Relaxed crystal structures

Ni2GaBi2 (P-3m1), relaxed in r2SCAN:
{"group": "P-3m1", "cell": {"a": 3.993, "c": 7.791}, "sites": [["Ni", "2d", "1/3", "2/3", 0.0831], ["Ga", "1a", 0, 0, 0], ["Bi", "2d", "1/3", "2/3", 0.7248]]}

Co2GaSn2 (P-3m1), no spin, relaxed in r2SCAN:
{"group": "P-3m1", "cell": {"a": 4.183, "c": 5.249}, "sites": [["Co", "2d", "1/3", "2/3", 0.1472], ["Ga", "1a", 0, 0, 0], ["Sn", "2d", "1/3", "2/3", 0.6605]]}

Ni3GaBi2 (R-3m), relaxed in r2SCAN:
{"group": "R-3m", "cell": {"a": 4.124, "c": 20.644}, "sites": [["Ga", "3a", 0, 0, 0], ["Ni", "3b", 0, 0, 0.5], ["Ni", "6c", 0, 0, 0.3647], ["Bi", "6c", 0, 0, 0.2305]]}

Ni4Ga5Sn (P3m1), relaxed in r2SCAN:
{"group": "P3m1", "cell": {"a": 4.076, "c": 9.914}, "sites": [["Ga", "1b", "1/3", "2/3", 0.0687], ["Ni", "1c", "2/3", "1/3", 0.1726], ["Ga", "1a", 0, 0, 0.2297], ["Ni", "1b", "1/3", "2/3", 0.3175], ["Sn", "1c", "2/3", "1/3", 0.4312], ["Ga", "1b", "1/3", "2/3", 0.5846], ["Ni", "1c", "2/3", "1/3", 0.6878], ["Ga", "1a", 0, 0, 0.761], ["Ni", "1b", "1/3", "2/3", 0.826], ["Ga", "1c", "2/3", "1/3", 0.9309]]}

Ni4Ga5Sb (P3m1), relaxed in r2SCAN:
{"group": "P3m1", "cell": {"a": 4.099, "c": 9.88}, "sites": [["Ga", "1b", "1/3", "2/3", 0.0687], ["Ni", "1c", "2/3", "1/3", 0.1715], ["Ga", "1a", 0, 0, 0.2184], ["Ni", "1b", "1/3", "2/3", 0.3235], ["Sb", "1c", "2/3", "1/3", 0.4305], ["Ga", "1b", "1/3", "2/3", 0.5866], ["Ni", "1c", "2/3", "1/3", 0.6873], ["Ga", "1a", 0, 0, 0.7648], ["Ni", "1b", "1/3", "2/3", 0.8258], ["Ga", "1c", "2/3", "1/3", 0.9303]]}

Ni5GaSb3 (P-6m2), relaxed in r2SCAN:
{"group": "P-6m2", "cell": {"a": 3.956, "c": 10.174}, "sites": [["Ga", "1c", "1/3", "2/3", 0], ["Ni", "1e", "2/3", "1/3", 0], ["Ni", "2g", 0, 0, 0.1239], ["Sb", "2i", "2/3", "1/3", 0.2488], ["Ni", "2g", 0, 0, 0.3754], ["Sb", "1d", "1/3", "2/3", 0.5]]}

Ni2InGa2 (P-3m1), relaxed in r2SCAN:
{"group": "P-3m1", "cell": {"a": 4.095, "c": 10.255}, "sites": [["Ga", "2d", "1/3", "2/3", 0.0666], ["Ni", "2d", "1/3", "2/3", 0.8331], ["Ga", "2c", 0, 0, 0.2305], ["Ni", "2d", "1/3", "2/3", 0.3007], ["In", "2d", "1/3", "2/3", 0.5798]]}
